Relaxed structures: amorphous Si52La35Al13 oxide

A learned potential made each cell by melting and quenching, and DFT then relaxed it at 0 K.

A cell of the glass, with its volume free (Al5La13O65Si19), relaxed in r2SCAN+rVV10:
102
Lattice="11.2571 0 0 0 11.2571 0 0 0 11.2571" pbc="T T T"
O 2.58 2.582 0.322
Al 0.627 8.464 0.488
O 8.581 2.389 0.71
La 4.62 4.252 0.772
O 0.471 1.195 1.118
La 2.827 10.888 1.083
O 7.006 0.399 1.181
Si 8.373 3.933 1.152
La 9.938 11.114 1.41
Si 1.48 2.366 1.496
O 2.138 8.469 1.53
O 10.605 8.713 1.645
O 7.593 8.958 1.582
O 4.87 9.213 1.581
O 7.025 4.37 1.948
O 4.601 6.266 1.91
O 0.849 3.725 2.048
O 4.651 0.993 2.18
O 9.496 4.315 2.309
Si 6.206 9.06 2.403
Si 6.189 0.572 2.525
O 0.048 6.156 2.466
O 2.277 1.619 2.781
Si 11.035 4.642 2.805
O 4.11 3.496 3.092
Al 10.84 7.711 3.07
Si 2.326 8.579 3.218
Si 3.816 1.945 3.267
Si 4.793 6.764 3.421
O 6.152 7.772 3.401
O 2.762 10.129 3.442
O 6.326 10.42 3.375
O 6.625 1.773 3.506
O 11.095 10.802 3.615
O 3.473 7.589 3.827
La 7.75 5.584 3.892
O 8.885 0.73 3.969
O 0.952 8.259 3.965
O 9.421 7.427 4.093
O 10.993 4.294 4.407
O 5.361 5.71 4.542
Si 7.724 1.633 4.684
O 3.982 1.414 4.772
Si 10.015 11.054 4.757
O 8.158 3.159 5.026
La 1.806 0.237 5.165
O 9.174 9.751 5.337
O 1.625 2.661 5.483
Si 9.137 8.093 5.592
La 3.901 3.749 5.697
Si 0.648 3.918 5.719
O 7.541 7.819 5.806
O 1.752 5.182 5.868
O 10.672 0.573 5.995
O 7.207 0.95 6.034
La 6.384 9.985 5.961
O 8.298 5.243 6.314
O 4.884 8.302 6.429
O 2.27 7.709 6.469
Si 7.816 3.711 6.575
O 6.162 3.861 6.697
O 10.08 7.483 6.714
O 3.098 10.265 6.827
Si 2.357 6.195 7.014
Si 3.425 8.689 7.021
O 11.121 3.865 7.12
O 3.879 5.703 7.214
La 6.158 6.413 7.156
O 8.31 2.851 7.814
O 3.577 2.762 7.929
O 7.612 9.952 7.86
La 9.351 0.339 8.035
La 10.087 5.736 8.137
O 1.489 6.089 8.374
O 11.079 10.066 8.407
O 5.179 11.042 8.395
La 5.732 2.183 8.453
O 3.557 8.593 8.654
O 7.811 6.029 8.825
Al 3.566 10.428 8.878
O 2.115 0.177 9.135
La 1.549 2.683 9.142
Al 6.626 10.412 9.22
Si 0.603 10.873 9.526
O 11.06 1.063 9.629
O 7.373 0.699 9.688
O 0.525 4.575 10.072
Si 1.503 5.864 10.056
Si 7.571 6.046 10.426
O 6.548 9.083 10.369
O 3.006 5.671 10.617
O 0.782 7.197 10.604
O 3.893 10.159 10.605
O 5.982 6.043 10.702
O 5.914 2.699 10.76
O 9.009 10 10.858
O 8.451 4.806 11.037
O 8.397 7.334 11.005
La 4.294 7.81 11.012
O 0.764 10.076 10.982
Al 7.215 1.606 11.173
Si 7.946 8.872 11.222

A cell of the glass, with its volume free (Al4La12O62Si19), relaxed in r2SCAN+rVV10:
97
Lattice="10.8811 0 0 0 10.8811 0 0 0 10.8811" pbc="T T T"
O 10.67 9.733 0.009
La 6.434 8.213 0.051
O 4.189 6.982 0.404
La 10.39 7.098 0.364
Si 2.855 7.893 0.455
O 0.94 2.821 0.97
Si 2.502 3.281 0.985
Si 6.437 0.568 1.141
O 2.906 4.812 1.168
O 9.775 4.953 1.151
Al 4.645 5.418 1.223
O 5.707 2.033 1.348
O 5.343 10.283 1.277
Si 0.037 10.284 1.517
O 9.909 0.709 1.631
O 6.165 6.38 1.76
O 2.453 8.174 2.01
O 3.222 2.384 2.21
O 1.434 10.785 2.151
O 8.567 2.918 2.307
O 10.291 8.989 2.404
O 7.409 0.544 2.502
Si 4.828 2.733 2.507
Si 9.544 4.22 2.553
O 5.038 4.306 2.635
Si 8.818 1.361 2.664
O 7.063 8.621 2.802
La 3.694 10.105 2.903
Si 6.137 7.339 3.098
O 8.628 5.318 3.322
O 4.588 7.777 3.345
O 10.794 3.783 3.478
Al 2.77 7.392 3.708
O 0.842 7.361 3.917
La 1.071 1.692 3.974
O 5.145 2.197 3.998
Si 10.644 8.555 3.964
O 9.271 1.039 4.159
O 2.933 5.742 4.183
O 6.71 6.592 4.466
O 0.267 9.993 4.618
La 7.709 10.051 4.624
O 3.128 0.711 4.726
Si 7.91 5.502 4.728
O 9.336 8.189 4.839
O 5.504 10.653 4.828
O 2.848 8.686 5.014
Si 4.644 1.091 5.135
La 4.515 4.505 5.217
La 0.897 5.199 5.2
O 2.311 3.313 5.377
O 7.119 4.271 5.449
O 9.104 5.642 5.872
Si 0.071 10.429 6.21
O 0.589 1.06 6.277
O 4.85 1.92 6.515
Si 2.316 8.425 6.519
O 4.75 6.342 6.669
O 1.9 6.883 6.719
O 9.483 10.177 6.842
O 6.457 8.587 6.954
O 0.993 9.304 6.96
Al 7.947 4.556 7.075
La 9.203 7.761 7.32
O 6.947 0.374 7.516
O 0.987 4.504 7.504
O 7.3 6.189 7.549
Si 5.921 7.044 7.503
La 2.189 2.227 7.639
Al 6.103 1.917 7.806
O 3.343 8.67 7.806
O 7.115 3.307 7.963
Si 6.627 9.793 8.113
O 9.271 4.496 8.292
O 3.901 4.016 8.374
O 3.012 0.29 8.5
Si 10.767 5.04 8.536
La 3.093 6.205 8.655
O 10.672 6.653 8.704
O 5.4 7.164 9.019
O 7.882 9.207 8.972
Si 3.651 9.824 8.976
O 5.307 9.857 9.059
O 0.475 1.824 9.353
O 5.357 2.014 9.37
La 9.334 0.395 9.536
Si 4.504 3.311 9.727
O 0.401 4.459 9.976
La 7.812 4.466 10.399
O 9.324 2.655 10.549
O 3.141 2.76 10.466
Si 0.039 2.922 10.46
O 8.253 6.747 10.508
O 1.717 7.134 10.504
O 3.233 9.245 10.462
O 5.282 4.428 10.665
O 7.41 0.369 10.78

A cell of the glass, with its volume free (Al5La13O65Si19), relaxed in r2SCAN+rVV10:
102
Lattice="11.1465 0 0 0 11.1465 0 0 0 11.1465" pbc="T T T"
Si 6.923 5.099 0.06
O 1.132 8.268 0.194
Si 8.473 1.21 0.363
La 1.439 5.198 0.486
O 9.184 10.897 0.5
O 9.048 8.267 0.633
O 5.732 10.192 0.709
O 2.992 10.36 0.764
O 10.14 6.113 1.064
Si 3.581 2.374 1.231
Si 1.816 9.331 1.212
La 6.687 7.946 1.268
O 3.608 3.971 1.521
O 7.073 5.298 1.68
Al 4.45 10.912 1.657
La 11.081 1.148 1.917
O 8.306 1.775 1.883
O 0.567 10.053 1.949
O 4.739 1.448 1.958
O 2.259 1.777 2.119
O 2.435 8.364 2.405
La 10.57 8.01 2.518
O 1.346 5.728 2.84
O 4.831 7.263 2.775
O 10.984 3.558 3.132
O 7.981 8.236 3.123
O 4.536 9.89 3.076
La 8.813 4.774 3.155
Si 3.827 8.432 3.217
Al 7.874 1.252 3.525
La 4.734 4.881 3.482
O 7.281 10.758 3.717
Si 1.049 4.455 3.768
Al 2.251 1.753 3.942
O 0.821 0.711 4.127
O 2.335 3.526 4.12
O 6.839 2.477 4.197
Si 8.133 9.427 4.215
O 9.768 9.735 4.181
O 9.413 1.309 4.364
O 10.045 6.669 4.382
O 6.861 5.295 4.59
Al 10.529 0.015 4.847
O 3.486 8.501 4.825
O 3.506 1.086 4.983
O 3.347 5.934 5.237
O 4.76 3.511 5.433
O 0.583 4.894 5.351
O 9.047 4.419 5.464
La 5.234 10.465 5.521
Si 6.102 2.642 5.65
Si 11.016 6.38 5.622
O 1.125 7.467 5.587
Si 2.752 7.34 5.694
O 7.555 9.144 5.689
Si 7.594 4.951 6.016
O 1.577 2.141 6.346
La 10.386 2.691 6.309
Si 2.896 1.175 6.537
O 6.008 1.249 6.459
O 10.441 0.065 6.572
O 6.989 3.558 6.718
La 2.927 4.224 6.913
O 3 10.814 7.044
O 7.535 6.106 7.1
O 10.399 6.5 7.143
O 3.11 7.624 7.259
O 5.398 9.098 7.368
O 3.624 2.051 7.746
La 7.661 8.148 7.815
O 10.016 4.001 8.097
O 1.28 5.386 8.102
Si 4.259 8.373 8.221
Si 10.598 11.036 8.179
Si 10.825 5.328 8.328
O 10.877 1.5 8.578
O 0.7 10.13 8.622
O 4.478 4.583 8.816
O 5.122 7.157 8.896
O 9.239 10.541 8.872
La 5.674 2.489 9.018
La 1.2 7.893 9.017
O 3.316 9.056 9.316
O 5.2 0.059 9.363
La 2.745 0.22 9.502
O 9.643 8.075 9.55
Si 4.439 5.908 9.742
O 10.676 5.98 9.836
Si 11.056 2.108 10.109
O 7.235 9.405 10.071
O 2.958 6.293 10.24
O 0.692 3.468 10.365
Al 9.05 9.578 10.411
Si 6.278 10.691 10.401
O 7.142 0.956 10.615
O 6.944 3.672 10.554
O 7.979 6.223 10.557
O 3.667 2.047 10.794
O 9.572 2.213 10.844
Si 9.513 6.862 10.806
O 0.722 0.92 10.866
O 5.472 5.876 11.022
